Relaxed point defects in NbTa2Cl7 (I4/m)

Each is one defect in a periodic cell, named by the atoms that it adds and removes. Nearby atoms may have rearranged, and its site needn't be the most stable one. Unless it was free, the lattice is the bulk crystal's, which may come from another functional.

One interstitial H atom (Cl56HNb8Ta16, charge +1), loosely relaxed in r2SCAN+rVV10:
81
Lattice="-7.7829 -7.7829 0 7.7829 -7.7829 0 0 0 14.6483" pbc="T T T"
Cl -3.114 -9.301 0
Nb 0.008 -15.556 2.101
Nb -0.001 -7.771 2.094
Cl 0.8 -13.206 2.357
Cl -0.78 -10.12 2.358
Cl -5.433 -8.574 2.361
Cl 2.396 -8.571 2.357
Cl -2.342 -6.958 2.361
Cl 5.448 -6.967 2.35
Cl 0.811 -5.427 2.358
Cl -0.795 -2.337 2.352
H 3.167 -10.5 2.507
Cl 3.855 -11.612 2.621
Cl -3.875 -11.657 2.748
Cl -0.001 -15.554 4.562
Cl 0.016 -7.771 4.553
Cl -1.546 -12.481 4.97
Cl 1.556 -10.872 4.98
Cl -3.055 -9.314 4.963
Cl 4.666 -9.319 4.971
Cl -4.672 -6.189 4.963
Cl 3.075 -6.208 4.962
Cl -1.573 -4.64 4.953
Cl 1.562 -3.044 4.956
Nb -3.883 -11.651 5.207
Nb 3.887 -11.647 5.334
Ta -2.019 -12.312 7.335
Cl -0.739 -10.158 7.342
Ta -3.23 -9.783 7.329
Cl -5.379 -8.501 7.322
Cl -2.344 -6.97 7.334
Cl 5.383 -7.019 7.336
Ta 3.234 -5.737 7.329
Cl 0.742 -5.361 7.314
Ta 2.023 -3.208 7.325
Cl -0.784 -2.319 7.334
Cl 0.79 -13.198 7.355
Ta 1.994 -11.02 7.373
Ta 4.524 -9.753 7.366
Cl 2.348 -8.546 7.354
Ta -4.52 -5.765 7.358
Ta -1.988 -4.497 7.352
Nb -3.894 -11.651 9.452
Nb 3.902 -11.654 9.472
Cl -1.558 -12.477 9.702
Cl 1.555 -10.871 9.737
Cl -3.072 -9.315 9.696
Cl 4.683 -9.305 9.728
Cl -4.664 -6.218 9.722
Cl 3.06 -6.203 9.694
Cl -1.533 -4.653 9.715
Cl 1.554 -3.043 9.69
Cl -7.765 -7.764 10.051
Cl -0.005 -7.768 10.05
Cl -3.897 -11.656 11.911
Cl -3.874 -3.875 11.928
Cl 2.34 -8.564 12.249
Cl 0.821 -13.213 12.266
Cl -0.796 -10.115 12.269
Cl -5.427 -8.576 12.271
Cl -2.339 -6.978 12.267
Cl 5.458 -6.961 12.261
Cl 0.803 -5.432 12.27
Cl -0.784 -2.328 12.261
Nb -7.766 -7.77 12.511
Nb -0.001 -7.771 12.509
Ta 0.65 -13.681 14.631
Cl -1.505 -12.421 14.633
Cl 1.541 -10.896 14.618
Ta -0.635 -9.657 14.634
Cl 4.658 -9.292 14.602
Ta -5.892 -8.418 14.639
Ta 1.886 -8.404 14.609
Ta -1.88 -7.135 14.63
Ta 5.915 -7.122 14.629
Cl -4.638 -6.25 14.631
Cl 3.132 -6.244 14.623
Ta 0.652 -5.889 14.637
Cl -1.516 -4.651 14.629
Cl 1.527 -3.118 14.636
Ta -0.628 -1.862 14.626

One interstitial H atom (Cl56HNb8Ta16, charge -1), loosely relaxed in r2SCAN+rVV10:
81
Lattice="-7.7829 -7.7829 0 7.7829 -7.7829 0 0 0 14.6483" pbc="T T T"
Ta 0.609 -13.527 0.043
Cl -1.645 -12.421 0.046
Cl 1.46 -10.961 0.041
Ta -0.722 -9.706 0.024
Ta 5.91 -7.149 0.048
Cl -4.61 -5.953 0.008
Cl 4.781 -9.352 0.059
Cl -3.222 -9.32 0.076
Ta -5.862 -8.12 0.134
Ta -0.348 -1.804 0.098
H 1.378 -1.935 0.677
Nb -0.022 -7.807 2.079
Nb -0.022 -15.407 2.184
Cl 0.792 -5.497 2.29
Cl 0.709 -13.06 2.433
Cl -0.865 -10.121 2.408
Cl 2.318 -8.633 2.351
Cl -2.337 -6.961 2.361
Cl 5.391 -6.946 2.41
Cl -0.634 -2.286 2.442
Cl -5.401 -8.263 2.506
Cl -3.851 -3.865 2.771
Cl 3.816 -3.83 2.757
Cl -0.003 -7.769 4.576
Cl -0.047 -15.455 4.677
Cl 3.06 -6.211 4.943
Cl -1.579 -12.44 4.953
Cl 1.559 -10.85 4.969
Cl -3.103 -9.308 4.976
Cl 4.705 -9.314 4.966
Cl -4.683 -6.21 4.971
Cl -1.539 -4.683 4.959
Cl 1.524 -3.05 4.969
Nb 3.906 -11.656 5.221
Nb 3.861 -3.865 5.209
Cl 0.774 -13.181 7.332
Ta -2.033 -12.308 7.322
Ta 2.022 -11.023 7.335
Cl -0.783 -10.151 7.331
Ta -3.267 -9.79 7.339
Ta 4.544 -9.784 7.335
Cl -5.423 -8.533 7.344
Cl 2.376 -8.541 7.328
Cl -2.369 -7.011 7.332
Cl 5.395 -7.008 7.313
Ta -4.524 -5.755 7.334
Ta 3.23 -5.762 7.313
Cl 0.744 -5.409 7.321
Ta -1.998 -4.525 7.328
Ta 1.991 -3.237 7.333
Cl -0.754 -2.352 7.333
Nb -3.869 -3.886 9.446
Nb 3.867 -3.905 9.44
Cl -1.569 -12.495 9.687
Cl 1.566 -10.886 9.702
Cl -3.134 -9.342 9.708
Cl 4.724 -9.323 9.702
Cl 3.061 -6.255 9.674
Cl -4.683 -6.223 9.7
Cl -1.528 -4.699 9.693
Cl 1.533 -3.085 9.703
Cl -0.064 -7.958 10.009
Cl -7.723 -7.75 10.117
Cl -3.832 -3.893 11.894
Cl 3.856 -3.94 11.877
Cl 0.729 -5.664 12.114
Cl -2.388 -7.088 12.243
Cl 0.77 -13.138 12.294
Cl -0.906 -10.245 12.309
Cl 2.29 -8.745 12.254
Cl 5.458 -7.033 12.311
Cl -5.375 -8.447 12.397
Cl -0.691 -2.274 12.37
Nb -0.064 -7.929 12.507
Nb 0.049 -15.483 12.613
Cl 1.494 -3.735 14.321
Ta 0.62 -6 14.541
Ta 1.847 -8.522 14.624
Ta -1.939 -7.178 14.626
Cl 3.128 -6.426 14.568
Cl -1.535 -4.768 14.556

One interstitial H atom (Cl56HNb8Ta16, atomic moments summing to 0.8 μB), loosely relaxed in r2SCAN+rVV10:
81
Lattice="-7.7829 -7.7829 0 7.7829 -7.7829 0 0 0 14.6483" pbc="T T T"
Ta 0.629 -13.552 0.034
Cl -1.608 -12.461 0.01
Cl 1.461 -10.957 0.022
Ta -0.709 -9.671 0.02
Ta 5.901 -7.16 0.032
Cl -4.641 -6.032 0.038
Cl 4.805 -9.356 0.08
Cl -3.216 -9.287 0.074
Ta -5.864 -8.22 0.107
Ta -0.401 -1.915 0.076
H 1.219 -1.865 0.877
Nb -0.009 -7.776 2.094
Nb -0.022 -15.413 2.215
Cl 2.327 -8.623 2.346
Cl 0.816 -5.46 2.287
Cl 0.734 -13.089 2.408
Cl -0.86 -10.105 2.393
Cl 5.403 -6.96 2.389
Cl -2.326 -6.932 2.361
Cl -0.708 -2.27 2.436
Cl -5.416 -8.284 2.49
Cl 3.828 -3.845 2.741
Cl -3.864 -3.869 2.759
Cl 0.003 -7.756 4.569
Cl -0.047 -15.468 4.666
Cl -1.576 -12.444 4.945
Cl 3.066 -6.216 4.942
Cl 1.557 -10.852 4.968
Cl -3.101 -9.315 4.968
Cl 4.698 -9.317 4.968
Cl -4.683 -6.213 4.969
Cl -1.544 -4.681 4.962
Cl 1.526 -3.061 4.964
Nb 3.902 -11.659 5.224
Nb 3.864 -3.87 5.207
Cl 0.771 -13.184 7.331
Ta -2.029 -12.311 7.316
Ta 2.018 -11.023 7.336
Cl -0.781 -10.152 7.322
Ta -3.265 -9.791 7.333
Ta 4.54 -9.786 7.338
Cl -5.424 -8.538 7.337
Cl 2.374 -8.543 7.331
Cl -2.372 -7.012 7.332
Cl 5.399 -7.011 7.317
Ta -4.527 -5.759 7.335
Ta 3.232 -5.765 7.312
Cl 0.747 -5.412 7.326
Ta -2.002 -4.527 7.332
Ta 1.993 -3.242 7.331
Cl -0.758 -2.355 7.339
Nb -3.878 -3.887 9.448
Nb 3.878 -3.906 9.434
Cl -1.559 -12.491 9.683
Cl 1.558 -10.888 9.704
Cl -3.129 -9.342 9.704
Cl 4.715 -9.328 9.708
Cl 3.07 -6.251 9.675
Cl -4.686 -6.227 9.703
Cl -1.538 -4.697 9.699
Cl 1.542 -3.092 9.705
Cl -0.052 -7.925 10.02
Cl -7.736 -7.778 10.116
Cl 3.888 -3.95 11.885
Cl -3.855 -3.896 11.913
Cl 0.748 -5.624 12.124
Cl 0.776 -13.195 12.297
Cl -0.895 -10.213 12.309
Cl 2.309 -8.709 12.266
Cl -2.381 -7.04 12.258
Cl 5.473 -7.034 12.309
Cl -0.734 -2.304 12.344
Cl -5.4 -8.519 12.386
Nb -0.049 -7.889 12.494
Nb -7.746 -7.758 12.576
Cl 1.52 -3.627 14.267
Ta 0.641 -5.956 14.544
Ta 1.848 -8.495 14.627
Ta -1.911 -7.145 14.631
Cl 3.158 -6.397 14.586
Cl -1.52 -4.708 14.581
